Relaxed surfaces of MoW3 (Pm-3n)

Miller indices refer to the conventional cell with roughly a = 5.0 Å. A slab's termination, or an adsorbate's site, needn't be the most stable one. Unless it was free, the lattice is the bulk crystal's, which may come from another functional.

A (100) slab (6 Mo and 18 W atoms), relaxed in r2SCAN with the first 8 atoms held:
24
Lattice="5.0471 0 0 0 5.0471 0 0 0 28.6196" pbc="T T F"
W 0 2.524 12.417
Mo 0 0 13.679
W 2.524 1.262 13.679
W 2.524 3.785 13.679
W 0 2.524 14.941
W 1.262 0 16.202
W 3.785 0 16.202
Mo 2.524 2.524 16.202
W 0 2.524 7.513
Mo 0 0 8.515
W 2.524 1.268 8.685
W 2.524 3.779 8.685
W 0 2.524 9.883
W 1.258 0 11.121
W 3.789 0 11.121
Mo 2.524 2.524 11.174
W 0 2.524 17.506
Mo 0 0 18.682
W 2.524 1.275 18.697
W 2.524 3.772 18.697
W 0 2.524 20.181
W 1.265 0 21.027
W 3.782 0 21.027
Mo 2.524 2.524 21.176

A (100) slab (12 Mo and 36 W atoms), relaxed in r2SCAN:
48
Lattice="7.1377 0 0 0 7.1377 0 0 0 29.8814" pbc="T T F"
W 1.784 1.784 7.581
Mo 0.024 0.024 8.617
Mo 3.545 3.545 8.617
W 4.447 0.909 8.79
W 6.26 2.66 8.79
W 0.909 4.447 8.79
W 2.66 6.26 8.79
W 5.353 5.353 9.574
W 1.784 1.784 9.961
W 6.247 0.876 11.164
W 4.459 2.693 11.164
Mo 7.135 3.572 11.19
W 2.693 4.459 11.164
W 0.876 6.247 11.164
Mo 3.572 7.135 11.19
W 5.353 5.353 12.293
W 1.784 1.784 12.519
W 4.466 0.889 13.683
W 6.241 2.68 13.683
Mo 3.574 3.574 13.687
W 0.889 4.466 13.683
W 2.68 6.241 13.683
Mo 7.132 7.132 13.687
W 5.353 5.353 14.85
W 1.784 1.784 15.032
Mo 3.564 0.005 16.194
W 6.249 0.897 16.198
W 4.458 2.672 16.198
Mo 0.005 3.564 16.194
W 2.672 4.458 16.198
W 0.897 6.249 16.198
W 5.353 5.353 17.363
W 1.784 1.784 17.588
Mo 0.003 0.003 18.691
W 4.445 0.89 18.717
W 6.262 2.678 18.717
Mo 3.566 3.566 18.691
W 0.89 4.445 18.717
W 2.678 6.262 18.717
W 5.353 5.353 19.92
W 1.784 1.784 20.307
W 6.229 0.878 21.092
W 4.477 2.691 21.092
W 2.691 4.477 21.092
W 0.878 6.229 21.092
Mo 7.113 3.593 21.265
Mo 3.593 7.113 21.265
W 5.353 5.353 22.301

A (210) slab (20 Mo and 60 W atoms), relaxed in r2SCAN:
80
Lattice="5.0471 0 0 0 22.5715 0 0 0 26.0257" pbc="T T F"
Mo 0 0.16 7.565
W 0 4.668 8.21
W 0 16.011 8.178
Mo 2.524 3.32 8.415
W 2.524 0.517 8.518
Mo 2.524 14.672 8.47
W 2.524 5.985 8.551
W 2.524 11.743 8.596
W 2.524 17.43 8.555
W 1.254 9.056 8.66
W 3.793 9.056 8.66
W 1.25 20.43 8.701
W 3.797 20.43 8.701
W 0 2.292 9.086
W 0 13.709 9.054
Mo 0 6.824 9.524
Mo 0 18.121 9.564
W 0 11.324 9.958
W 0 0.044 10.265
W 2.524 7.276 10.727
W 2.524 12.997 10.692
W 2.524 1.707 10.751
W 1.263 4.5 10.785
W 3.784 4.5 10.785
Mo 2.524 10.156 10.762
W 1.268 15.824 10.762
W 3.779 15.824 10.762
W 2.524 18.609 10.755
Mo 2.524 21.46 10.852
W 0 9.051 11.311
W 0 20.32 11.406
Mo 0 13.539 11.822
Mo 0 2.282 11.908
W 0 6.772 12.425
W 0 18.057 12.458
Mo 2.524 5.643 13.013
W 2.524 8.464 12.973
W 1.262 11.272 12.961
W 3.785 11.272 12.961
W 2.524 14.126 12.979
Mo 2.524 16.929 13.013
W 2.524 19.731 13.047
W 1.262 0.014 13.065
W 3.785 0.014 13.065
W 2.524 2.822 13.053
W 0 4.513 13.601
W 0 15.8 13.568
Mo 0 9.004 14.118
Mo 0 20.318 14.204
W 0 13.537 14.62
W 0 2.235 14.714
W 1.263 6.786 15.24
W 3.784 6.786 15.24
Mo 2.524 12.397 15.174
Mo 2.524 1.13 15.263
W 2.524 4.01 15.299
W 2.524 9.579 15.275
W 2.524 15.249 15.27
W 1.268 18.033 15.264
W 3.779 18.033 15.264
W 2.524 20.861 15.333
W 0 11.242 15.761
W 0 22.533 16.068
Mo 0 4.462 16.502
Mo 0 15.736 16.462
W 0 8.993 16.94
W 0 20.149 16.972
W 1.25 13.427 17.324
W 3.797 13.427 17.324
W 1.254 2.23 17.366
W 3.793 2.23 17.366
W 2.524 22.114 17.43
W 2.524 5.301 17.475
W 2.524 10.769 17.508
W 2.524 16.427 17.471
Mo 2.524 7.966 17.611
Mo 2.524 19.186 17.556
W 0 6.618 17.815
W 0 17.846 17.847
Mo 0 11.126 18.461

A (110) slab (6 Mo and 18 W atoms), relaxed in r2SCAN with the first 8 atoms held:
24
Lattice="5.0471 0 0 0 7.1377 0 0 0 24.5544" pbc="T T F"
Mo 0 0 10.939
Mo 2.524 3.569 10.939
W 2.524 0.892 11.831
W 0 2.677 11.831
W 1.262 5.353 12.723
W 3.785 5.353 12.723
W 0 0.892 13.616
W 2.524 2.677 13.616
Mo 0 3.902 7.572
Mo 2.524 6.805 7.572
W 2.524 4.179 8.267
W 0 6.527 8.267
W 1.262 1.784 9.2
W 3.785 1.784 9.2
W 0 4.481 10.001
W 2.524 6.225 10.001
Mo 0 3.601 14.473
Mo 2.524 7.106 14.473
W 2.524 4.387 15.629
W 0 6.319 15.629
W 1.262 1.784 16.126
W 3.785 1.784 16.126
W 0 4.166 16.908
W 2.524 6.541 16.908

A (211) slab (10 Mo and 30 W atoms), relaxed in r2SCAN:
40
Lattice="7.1377 0 0 0 8.7419 0 0 0 24.0122" pbc="T T F"
W 2.44 3.828 7.634
W 4.698 8.199 7.634
Mo 0.005 2.853 7.93
Mo 7.133 7.224 7.93
W 1.917 0.625 7.959
W 5.221 4.996 7.959
W 4.303 2.269 8.432
W 2.835 6.64 8.432
W 6.206 0.8 9.402
W 0.931 5.171 9.402
W 1.745 2.136 9.934
W 5.393 6.507 9.934
Mo 3.563 4.357 9.991
Mo 3.575 8.728 9.991
W 6.285 3.654 10.435
W 0.853 8.025 10.435
W 4.48 2.189 11.492
W 2.658 6.56 11.492
Mo 0 1.457 12.006
W 1.775 3.642 12.006
Mo 0 5.828 12.006
W 5.363 8.013 12.006
W 2.658 0.725 12.521
W 4.48 5.096 12.521
W 6.285 3.631 13.577
W 0.853 8.002 13.577
Mo 3.563 2.928 14.021
Mo 3.575 7.299 14.021
W 5.393 0.778 14.078
W 1.745 5.148 14.078
W 0.931 2.114 14.611
W 6.206 6.485 14.611
W 2.835 0.645 15.58
W 4.303 5.016 15.58
Mo 7.133 0.061 16.082
W 5.221 2.289 16.053
Mo 0.005 4.432 16.082
W 1.917 6.66 16.053
W 2.44 3.457 16.378
W 4.698 7.828 16.378

A (310) slab (28 Mo and 84 W atoms), relaxed in r2SCAN:
112
Lattice="5.0471 0 0 0 31.9209 0 0 0 25.9123" pbc="T T F"
W 1.255 29.617 7.673
W 3.792 29.617 7.673
W 2.524 0.306 7.929
W 2.524 16.557 7.889
W 0 4.534 8.025
W 0 20.479 8.048
Mo 2.524 19.185 8.127
Mo 2.524 3.157 8.162
Mo 0 11.246 8.313
Mo 0 27.202 8.285
W 0 2.139 8.608
W 2.524 5.867 8.574
W 0 18.046 8.627
W 2.524 21.817 8.598
W 1.258 8.809 9.115
W 3.789 8.809 9.115
W 1.26 24.787 9.156
W 3.788 24.787 9.156
W 2.524 27.473 9.235
W 2.524 11.479 9.307
W 0 31.622 9.282
W 0 15.645 9.382
Mo 2.524 14.357 9.565
Mo 0 6.42 9.683
Mo 0 22.401 9.711
Mo 2.524 30.335 9.889
W 0 13.19 10.08
W 2.524 1.222 10.193
W 2.524 17.185 10.172
W 0 29.179 10.251
W 1.268 3.995 10.579
W 3.779 3.995 10.579
W 1.267 19.963 10.583
W 3.78 19.963 10.583
W 2.524 6.743 10.915
W 0 10.795 10.943
W 2.524 22.726 10.924
W 0 26.781 11.013
Mo 0 1.6 11.365
Mo 2.524 9.566 11.372
Mo 0 17.581 11.36
Mo 2.524 25.555 11.434
W 2.524 12.39 11.679
W 0 8.362 11.773
W 0 24.348 11.811
W 2.524 28.309 11.766
W 1.266 15.145 12.072
W 3.781 15.145 12.072
W 1.262 31.109 12.204
W 3.785 31.109 12.204
W 0 5.979 12.547
W 2.524 2.018 12.593
W 2.524 17.98 12.598
W 0 21.944 12.552
Mo 0 12.786 12.888
Mo 2.524 4.788 12.956
Mo 2.524 20.749 12.956
Mo 0 28.712 13.024
W 2.524 7.558 13.32
W 2.524 23.517 13.314
W 0 3.597 13.366
W 0 19.553 13.36
W 1.262 10.388 13.708
W 3.785 10.388 13.708
W 1.266 26.353 13.84
W 3.781 26.353 13.84
W 0 1.214 14.139
W 2.524 13.188 14.147
W 0 17.149 14.102
W 2.524 29.107 14.233
Mo 2.524 0.01 14.541
Mo 0 7.976 14.548
Mo 2.524 15.942 14.478
Mo 0 23.916 14.552
W 0 14.716 14.899
W 2.524 2.833 14.997
W 2.524 18.772 14.988
W 0 30.702 14.97
W 1.268 5.582 15.334
W 3.779 5.582 15.334
W 1.267 21.534 15.329
W 3.78 21.534 15.329
W 2.524 8.354 15.719
W 0 12.318 15.661
W 2.524 24.313 15.74
W 0 28.307 15.832
Mo 2.524 11.163 16.024
Mo 0 3.156 16.229
Mo 0 19.096 16.202
Mo 2.524 27.14 16.348
W 0 25.852 16.53
W 0 9.875 16.63
W 2.524 30.018 16.606
W 2.524 14.024 16.677
W 1.258 0.768 16.797
W 3.789 0.768 16.797
W 1.26 16.71 16.757
W 3.788 16.71 16.757
W 2.524 3.71 17.339
W 0 7.437 17.305
W 2.524 19.681 17.314
W 0 23.451 17.285
Mo 0 14.296 17.628
Mo 0 30.251 17.6
Mo 2.524 6.419 17.75
Mo 2.524 22.312 17.785
W 0 5.042 17.887
W 0 21.018 17.864
W 2.524 9.27 17.984
W 2.524 24.94 18.023
W 1.255 11.88 18.239
W 3.792 11.88 18.239

A (111) slab (16 Mo and 48 W atoms), relaxed in r2SCAN:
64
Lattice="7.1377 0 0 0 12.3629 0 0 0 26.3959" pbc="T T F"
Mo 7.12 12.349 7.632
W 2.91 0.477 8.282
W 5.321 2.27 8.301
W 2.54 3.34 8.346
W 6.546 6.673 8.338
W 1.621 8.519 8.337
W 6.039 9.629 8.286
Mo 0.005 4.134 8.795
Mo 3.554 10.301 8.792
W 5.351 0.058 9.522
W 0.914 1.476 9.505
W 4.425 4.648 9.507
W 1.856 6.223 9.514
W 4.495 7.681 9.52
W 0.803 10.815 9.522
Mo 3.573 2.086 10.373
Mo 7.131 8.222 10.368
W 6.284 2.593 11.021
W 1.775 4.154 11.015
W 6.24 5.622 11.018
W 2.714 8.756 11.013
W 5.315 10.324 11.017
W 2.653 11.83 11.011
Mo 7.126 -0.001 11.743
Mo 3.578 6.184 11.715
W 4.466 0.523 12.464
W 1.777 2.057 12.466
W 4.467 3.619 12.47
W 0.896 6.687 12.472
W 5.358 8.237 12.473
W 0.882 9.785 12.464
Mo 0.012 4.115 13.21
Mo 3.556 10.309 13.186
W 1.792 0.004 13.93
W 6.241 1.537 13.931
W 2.686 4.638 13.931
W 5.349 6.186 13.923
W 2.673 7.736 13.924
W 6.239 10.805 13.926
Mo 3.581 2.061 14.653
Mo 7.128 8.24 14.68
W 0.915 2.594 15.385
W 5.391 4.099 15.379
W 0.855 5.668 15.383
W 4.467 8.802 15.378
W 1.794 10.269 15.381
W 4.423 11.831 15.375
Mo 3.575 6.202 16.028
Mo 7.133 12.337 16.023
W 2.655 0.584 16.891
W 5.355 2.003 16.874
W 2.766 3.609 16.874
W 6.211 6.742 16.875
W 1.713 8.201 16.881
W 6.281 9.775 16.889
Mo 0.015 4.122 17.604
Mo 3.563 10.289 17.601
W 0.658 1.584 18.114
W 4.668 4.794 18.11
W 1.948 5.904 18.059
W 4.161 7.75 18.058
W 1.029 11.083 18.05
W 5.386 12.153 18.095
Mo 3.587 2.075 18.764

A (321) slab (16 Mo and 48 W atoms), relaxed in r2SCAN:
64
Lattice="8.7419 0 0 2.914 10.9031 0 0 0 24.8568" pbc="T T F"
W 3.2 1.687 7.658
Mo 1.209 3.265 7.708
W 8.199 9.659 7.762
W 0.946 0.268 7.932
Mo 5.935 3.093 7.901
W 2.38 5.613 7.928
W 7.906 5.02 8.098
W 6.737 7.623 8.189
W 3.56 8.244 8.698
W 5.16 5.75 8.798
W 9.527 7.295 9
Mo 5.847 10.081 9.021
Mo 10.295 10.07 9.01
W 8.111 1.908 9.068
W 5.08 1.011 9.308
W 3.663 3.762 9.39
W 2.174 1.811 10.125
W 9.41 4.462 10.088
W 6.566 3.482 10.383
Mo 2.882 6.223 10.449
Mo 7.273 6.269 10.437
W 8.079 8.947 10.429
W 5.058 8.002 10.719
W 3.667 10.679 10.746
W 6.575 0.587 11.388
W 10.921 8.763 11.436
Mo 4.378 2.326 11.739
W 6.566 10.527 11.732
Mo 8.738 2.3 11.766
W 5.099 5.049 11.766
W 2.194 4.072 12.108
W 9.466 6.81 12.102
W 6.548 7.61 12.749
W 8.018 4.872 12.754
W 2.176 1.155 13.125
W 3.643 6.633 13.091
Mo 4.364 9.356 13.118
Mo 8.746 9.382 13.091
W 6.563 2.918 13.421
W 7.995 0.192 13.469
W 5.075 1.003 14.111
W 3.684 3.68 14.138
W 9.404 2.735 14.427
Mo 1.469 5.412 14.42
Mo 5.86 5.459 14.408
W 10.918 8.2 14.474
W 6.568 9.87 14.732
W 8.074 7.219 14.769
W 5.079 7.92 15.467
W 3.662 10.671 15.548
Mo 2.895 1.601 15.835
Mo 7.188 1.612 15.847
W 9.373 9.774 15.788
W 7.957 4.387 15.857
W 3.582 5.932 16.058
W 5.181 3.438 16.159
W 2.005 4.059 16.668
W 9.577 6.662 16.759
W 4.882 0.511 16.925
W 6.362 6.069 16.929
Mo 2.807 8.589 16.956
W 0.543 2.023 17.095
Mo 7.533 8.417 17.148
W 5.542 9.995 17.199

A (221) slab (28 Mo and 84 W atoms), relaxed in r2SCAN:
112
Lattice="11.2857 0 0 -4.5143 13.5429 0 0 0 26.5166" pbc="T T F"
W 5.688 12.553 7.537
Mo 1.118 0.242 7.554
W 3.137 2.547 7.775
W 7.761 0.532 8.001
W 5.329 7.547 8.216
Mo 2.196 4.842 8.279
W -2.761 11.108 8.306
W 3.191 11.265 8.327
Mo -0.094 11.399 8.349
W -0.437 4.207 8.406
W 5.158 4.222 8.44
W 10.011 1.444 8.731
W 7.717 8.327 8.779
W 3.33 0.25 9.037
Mo 5.685 1.778 8.967
W 7.991 3.637 9.035
Mo 3.234 8.694 9.047
W 5.711 10.453 9.004
W 0.928 7.121 9.151
W 1.048 2.241 9.491
W -1.244 8.989 9.542
W -1.632 6.022 9.8
Mo 6.841 5.972 9.814
W 4.003 5.973 9.89
W 1.678 12.707 9.854
W -3.866 12.752 9.901
Mo 4.548 12.784 9.999
W 1.077 9.791 10.259
W 3.335 3.016 10.375
W 7.868 1.748 10.727
W 1.162 5.102 10.739
W -1.114 11.866 10.725
Mo -1.125 3.411 10.765
W 5.586 8.499 10.759
Mo 7.898 10.117 10.782
W 5.652 3.715 11.145
W 3.364 10.518 11.178
W 5.074 0.743 11.55
W 10.734 0.74 11.582
Mo 2.26 0.764 11.596
Mo -0.015 7.523 11.598
W 2.81 7.539 11.562
W 8.462 7.468 11.558
W 7.896 4.527 11.984
W 5.646 11.274 12.02
W 1.125 3.209 12.43
Mo 3.408 4.903 12.427
W 5.651 6.564 12.401
W -1.125 9.978 12.422
Mo 1.131 11.663 12.41
W 3.36 13.371 12.412
W -1.144 5.275 12.837
W -3.383 12.028 12.847
W 9.579 2.257 13.246
W 3.964 2.257 13.27
Mo 6.771 2.257 13.258
Mo 4.514 9.029 13.258
W 7.347 9.005 13.258
W 1.682 9.052 13.259
W 1.126 6.029 13.669
W -1.113 12.782 13.68
W 1.133 1.305 14.087
W 5.669 4.686 14.105
Mo 7.898 6.394 14.107
W -1.132 8.079 14.095
W 3.378 11.493 14.115
Mo 5.621 13.154 14.09
W 3.383 6.783 14.497
W 1.133 13.53 14.533
Mo -0.003 3.75 14.92
W 2.809 3.774 14.934
Mo -2.242 10.534 14.919
W 8.469 3.771 14.967
W 6.218 10.518 14.955
W 0.567 10.589 14.958
W 5.664 7.539 15.339
W 7.891 0.799 15.372
Mo 1.131 7.94 15.735
Mo 3.382 1.103 15.752
W 5.675 2.766 15.79
W -1.144 6.191 15.792
W 3.442 9.559 15.758
W -3.42 12.955 15.778
W 10.208 1.498 16.142
W 7.951 8.266 16.258
Mo 4.481 5.273 16.518
W 1.609 5.305 16.616
W 5.026 12.084 16.627
W 7.35 5.35 16.663
W -0.626 12.036 16.717
Mo 2.188 12.085 16.703
W 1.209 2.273 17.025
W -1.013 9.068 16.975
W -3.185 10.936 17.366
W 5.552 0.877 17.482
Mo 7.857 2.737 17.55
W -1.073 4.264 17.48
W 3.317 7.604 17.512
Mo 5.795 9.363 17.47
W 1.312 9.731 17.737
W 3.532 3.07 17.785
W 2.694 0.308 18.111
W 8.385 0.293 18.077
Mo -2.163 6.658 18.167
W 5.838 6.792 18.19
W 0.504 6.949 18.211
Mo 6.832 13.215 18.237
W 3.699 10.51 18.3
W 5.782 3.982 18.515
W 10.406 1.968 18.742
Mo 1.139 4.272 18.963
W 3.34 5.505 18.98
